Relaxed point defects in Mg6TiO8 (Fm-3m)

Each is one defect in a periodic cell, named by the atoms that it adds and removes. Nearby atoms may have rearranged, and its site needn't be the most stable one. Unless it was free, the lattice is the bulk crystal's, which may come from another functional.

O in place of one Ti atom (Mg36O49Ti5, charge -6), loosely relaxed in r2SCAN:
90
Lattice="8.4272 4.2136 -4.2136 4.2136 -8.4272 -4.2136 -4.2136 -4.2136 -8.4272" pbc="T T T"
Mg 8.509 -6.887 -15.034
Mg 6.098 -8.432 -14.939
O 6.213 -6.288 -14.798
Mg 6.36 -4.211 -14.704
Mg 6.506 -6.525 -12.766
Mg 1.954 -11.184 -12.685
O 6.484 -4.348 -12.66
Ti 4.095 -8.467 -12.609
O 2.181 -8.327 -12.615
O 4.174 -6.479 -12.645
O 8.499 -6.13 -12.563
O 4.16 -2.213 -12.647
O 5.974 -8.448 -12.439
O 0.311 -4.171 -10.896
Mg 4.228 -1.504 -10.764
Mg 2.27 -4.153 -10.676
Mg 6.266 -4.173 -10.651
O 8.387 -4.211 -10.66
Mg 1.962 -8.449 -10.583
O 4.109 -8.437 -10.62
Mg 4.212 -6.362 -10.562
O 2.035 -2.107 -10.572
O 2.144 -10.539 -10.456
Mg 6.271 -8.427 -10.499
O 2.126 -6.27 -10.527
O 6.315 -6.346 -10.534
Mg 8.43 -6.268 -10.536
Mg 10.582 -4.205 -10.453
Mg 8.446 -2.165 -10.498
O 6.366 -2.117 -10.456
O 4.248 -4.31 -10.393
Mg -0.076 -2.261 -10.446
O -0.042 -8.221 -10.342
Mg 6.507 -0.004 -10.289
Mg -0.206 -5.93 -10.163
O 3.58 0.059 -9.865
O -1.381 -4.36 -9.222
Ti -0.036 -8.412 -8.463
O 1.952 -8.422 -8.45
O 8.392 -6.474 -8.483
Mg 6.329 -6.273 -8.459
O 2.275 -4.181 -8.463
Ti 4.209 -4.197 -8.481
O 10.432 -4.205 -8.457
Mg 2.189 -1.984 -8.519
Mg 2.118 -10.462 -8.412
Mg 2.147 -6.371 -8.438
O 4.222 -6.171 -8.435
Mg -2.362 -5.799 -8.382
O 6.168 -4.22 -8.426
O 4.238 -2.276 -8.392
Mg 6.324 -2.154 -8.42
O -0.036 -1.969 -8.4
O 8.407 -1.947 -8.412
O 6.502 -0.005 -8.357
O 0.084 -6.475 -8.287
O -3.117 -4.225 -7.445
O 4.188 -4.207 -6.491
O 8.429 -0.019 -6.465
O 4.124 -8.433 -6.414
O 6.281 -6.33 -6.412
Mg 2.112 -4.226 -6.362
Mg 4.212 -2.104 -6.358
Mg 6.321 0.021 -6.356
O 2.103 -6.292 -6.331
Mg -0.022 -2.096 -6.326
O 2.1 -2.113 -6.333
O 6.306 -2.123 -6.339
Mg 8.396 -2.102 -6.276
O 4.224 0.01 -6.251
O 6.307 2.101 -6.338
Mg 4.181 -6.395 -6.237
Mg 6.233 -4.274 -6.248
Mg 8.394 2.177 -6.202
O 0.05 -4.218 -6.149
O 8.32 -4.249 -6.145
O 6.229 -0.033 -4.358
O 4.223 -6.237 -4.264
O 4.194 -1.934 -4.322
O 2.267 -0.017 -4.282
Ti 4.276 0.01 -4.274
Mg 2.233 -6.408 -4.218
O 1.976 -4.218 -4.232
O 0.014 -2.281 -4.237
Mg 2.158 -2.156 -4.229
Mg 6.268 -2.105 -4.185
Mg 6.396 2.218 -4.24
Ti 0.081 -4.219 -4.143
Mg 1.797 -0.024 -2.37
O 2.018 -2.163 -2.225

O in place of one Ti atom (Mg36O49Ti5, charge -5, atomic moments summing to 0.9 μB), loosely relaxed in r2SCAN:
90
Lattice="8.4272 4.2136 -4.2136 4.2136 -8.4272 -4.2136 -4.2136 -4.2136 -8.4272" pbc="T T T"
Mg 8.396 -6.475 -14.886
Mg 6.333 -8.434 -14.846
O 6.268 -6.301 -14.739
Mg 6.299 -4.195 -14.719
Mg 6.347 -6.371 -12.67
Ti 8.383 -4.204 -12.651
O 4.169 -2.26 -12.667
Mg 1.928 -10.946 -12.648
Ti 4.166 -8.463 -12.645
O 2.244 -8.365 -12.626
O 6.117 -8.418 -12.575
O 4.208 -6.469 -12.635
O 8.434 -6.149 -12.596
O 6.462 -4.282 -12.648
O 0.247 -4.228 -10.85
O 4.175 -8.431 -10.657
O 8.376 -4.202 -10.678
Mg 4.227 -1.88 -10.732
Mg 2.023 -8.454 -10.57
Mg 2.22 -4.185 -10.642
Mg 6.267 -4.173 -10.598
O 2.093 -10.518 -10.472
Mg 6.297 -8.436 -10.537
O 2.109 -6.318 -10.542
Mg 4.204 -6.35 -10.539
O 6.308 -6.332 -10.533
Mg 8.427 -6.288 -10.535
O 2.08 -2.123 -10.531
O 6.314 -2.127 -10.454
Mg 8.388 -2.103 -10.53
O -0.042 -8.361 -10.374
Mg -0.065 -6.193 -10.44
O 4.22 -4.255 -10.386
Mg 10.582 -4.2 -10.414
Mg -0.063 -2.259 -10.431
Mg 6.086 0.016 -10.276
O 4.035 0.017 -10.166
O -1.311 -4.187 -9.121
O 1.927 -8.415 -8.453
O 8.389 -6.492 -8.457
O 4.199 -6.17 -8.45
Mg -2.217 -5.942 -8.45
Mg 2.148 -2.061 -8.464
Mg 2.109 -10.463 -8.396
O 0.016 -6.477 -8.388
Mg 2.111 -6.356 -8.422
Mg 6.307 -6.294 -8.441
O 2.255 -4.209 -8.444
Ti 4.2 -4.213 -8.442
O 6.161 -4.223 -8.425
O 10.43 -4.204 -8.413
O 4.211 -2.279 -8.385
Mg 10.621 -2.212 -8.42
Mg 6.309 -2.143 -8.409
O 8.391 -1.952 -8.419
O 0.043 -1.938 -8.386
Ti 8.441 -0.001 -8.41
O 6.463 0.003 -8.339
O -2.925 -4.247 -7.837
O 4.184 -4.206 -6.482
O 8.424 -0.034 -6.477
O 4.127 -8.42 -6.43
O 6.278 -6.298 -6.397
O 2.064 -6.293 -6.337
Mg 6.262 -4.267 -6.272
Mg 2.093 -4.233 -6.321
Mg -0.056 -2.134 -6.333
O 2.095 -2.117 -6.327
Mg 4.207 -2.115 -6.324
O 6.31 -2.139 -6.322
Mg 8.424 -2.129 -6.323
Mg 6.341 0.02 -6.321
O 6.282 2.107 -6.331
Mg 4.168 -6.403 -6.202
O 4.217 -0.011 -6.225
Mg 8.39 2.199 -6.196
O -0.022 -4.218 -6.146
O 8.377 -4.242 -6.143
O 4.19 -1.969 -4.253
O 2.261 -0.011 -4.266
O 6.203 -0.045 -4.316
O 4.172 -6.177 -4.226
O 1.933 -4.196 -4.22
O -0.016 -2.265 -4.234
Mg 2.1 -2.125 -4.221
Mg 6.301 -2.11 -4.215
Ti 4.254 0.013 -4.249
Mg 6.405 2.239 -4.222
Mg 1.831 0 -2.28
O 2.064 -2.124 -2.177
